Relaxed structures: InSe on MgPSe3

In the stack, the two sheets are strained by up to about 3% to share a cell.

The stack (In38Mg14P14Se80), relaxed in r2SCAN+rVV10:
146
Lattice="17.1987 0 0 -8.5994 14.8945 0 0 0 26.2979" pbc="T T F"
Se 11.523 0.013 7.014
Se 15.129 0.659 7.007
Se 1.605 1.464 7.005
Se 5.384 2.13 7.004
Se 8.987 2.784 7.007
Se 12.662 3.597 7.005
Se -0.762 4.258 7.012
Se 2.847 4.91 7.017
Se 6.514 5.721 7.007
Se 10.296 6.392 7.007
Se -3.294 7.037 7.015
Se 0.382 7.851 7.013
Se 4.151 8.525 7.011
Se 7.752 9.168 7.003
Se 11.428 9.972 7.017
Se -1.992 10.638 7.014
Se 1.609 11.302 7.009
Se 5.292 12.104 7.009
Se 9.064 12.771 7.007
Se -4.529 13.423 7.01
Se -0.857 14.229 7.01
P 7.376 1.418 7.613
P 1.229 3.543 7.612
P 12.282 5.678 7.616
P 6.138 7.8 7.613
P 0.002 9.931 7.621
P -6.144 12.057 7.61
P 4.915 14.186 7.608
Mg 8.6 4.965 8.65
Mg 0 0 8.74
Mg 3.679 0.739 8.651
Mg 11.081 2.148 8.739
Mg 14.718 2.817 8.651
Mg 4.92 4.224 8.739
Mg -1.197 6.372 8.741
Mg 2.483 7.114 8.651
Mg 9.797 8.523 8.739
Mg -3.679 9.188 8.652
Mg 3.679 10.671 8.74
Mg 7.399 11.337 8.651
Mg -2.482 12.746 8.74
Mg 1.197 13.488 8.651
P 7.374 1.416 9.826
P 1.225 3.537 9.824
P 12.282 5.677 9.829
P 6.14 7.802 9.825
P 0.004 9.932 9.834
P -6.146 12.064 9.821
P 4.92 14.184 9.819
Se 5.761 0.04 10.402
Se 9.372 0.715 10.418
Se 13.152 1.374 10.421
Se -0.402 2.176 10.41
Se 3.22 2.824 10.426
Se 6.978 3.505 10.4
Se 10.664 4.294 10.401
Se 14.275 4.962 10.413
Se 0.859 5.625 10.399
Se 4.532 6.427 10.421
Se 8.148 7.088 10.383
Se 11.9 7.759 10.424
Se -1.606 8.558 10.425
Se 2.003 9.219 10.421
Se 5.767 9.886 10.416
Se 9.432 10.704 10.427
Se -4.16 11.332 10.407
Se -0.384 12.017 10.423
Se 3.285 12.83 10.387
Se 6.91 13.449 10.404
Se -6.51 14.16 10.391
Se 4.827 0.698 13.936
Se 11.621 1.478 13.925
Se 1.222 2.261 13.926
Se 8.012 3.042 13.937
Se 14.796 3.822 13.935
Se 4.383 4.608 13.923
Se 11.176 5.402 13.937
Se -2.861 7.743 13.923
Se 3.93 8.532 13.916
Se 10.719 9.316 13.921
Se 0.307 10.1 13.928
Se 7.103 10.888 13.923
Se -3.299 11.671 13.942
Se -6.933 13.224 13.942
Se -0.145 14.015 13.92
Se 6.643 14.812 13.929
Se 0.76 6.188 13.953
Se 7.542 6.963 13.953
Se 3.481 12.444 13.959
In 0.309 0.173 15.24
In 7.1 0.947 15.24
In 13.883 1.738 15.247
In 3.476 2.526 15.249
In 10.27 3.305 15.245
In -0.141 4.083 15.246
In 6.64 4.866 15.248
In 13.44 5.658 15.246
In 3.034 6.445 15.241
In 9.817 7.23 15.246
In -0.603 8.017 15.247
In 6.185 8.804 15.242
In -4.218 9.574 15.237
In 2.57 10.349 15.248
In 9.359 11.137 15.246
In 5.751 12.716 15.247
In -4.667 13.496 15.248
In 2.115 14.286 15.243
In -1.04 11.931 15.25
In 0.311 0.17 18.023
In 7.099 0.95 18.025
In 13.886 1.739 18.028
In 3.479 2.524 18.028
In 10.267 3.308 18.027
In -0.14 4.085 18.026
In 6.643 4.87 18.028
In 13.437 5.657 18.026
In 3.031 6.444 18.024
In 9.813 7.226 18.027
In -0.6 8.012 18.026
In 6.19 8.799 18.025
In -4.217 9.576 18.022
In 2.569 10.357 18.028
In 9.361 11.141 18.025
In -1.044 11.928 18.029
In 5.745 12.716 18.027
In -4.667 13.496 18.027
In 2.12 14.283 18.025
Se 4.836 0.693 19.337
Se 11.624 1.477 19.339
Se 1.215 2.258 19.339
Se 8.004 3.042 19.337
Se 14.795 3.828 19.338
Se 4.382 4.613 19.341
Se 11.173 5.398 19.338
Se 0.763 6.182 19.33
Se 7.549 6.964 19.334
Se -2.86 7.749 19.339
Se 3.931 8.531 19.34
Se 10.721 9.316 19.338
Se 0.309 10.098 19.343
Se 7.099 10.884 19.339
Se -3.31 11.666 19.336
Se 3.479 12.451 19.332
Se -6.933 13.234 19.334
Se -0.142 14.02 19.34
Se 6.648 14.806 19.338
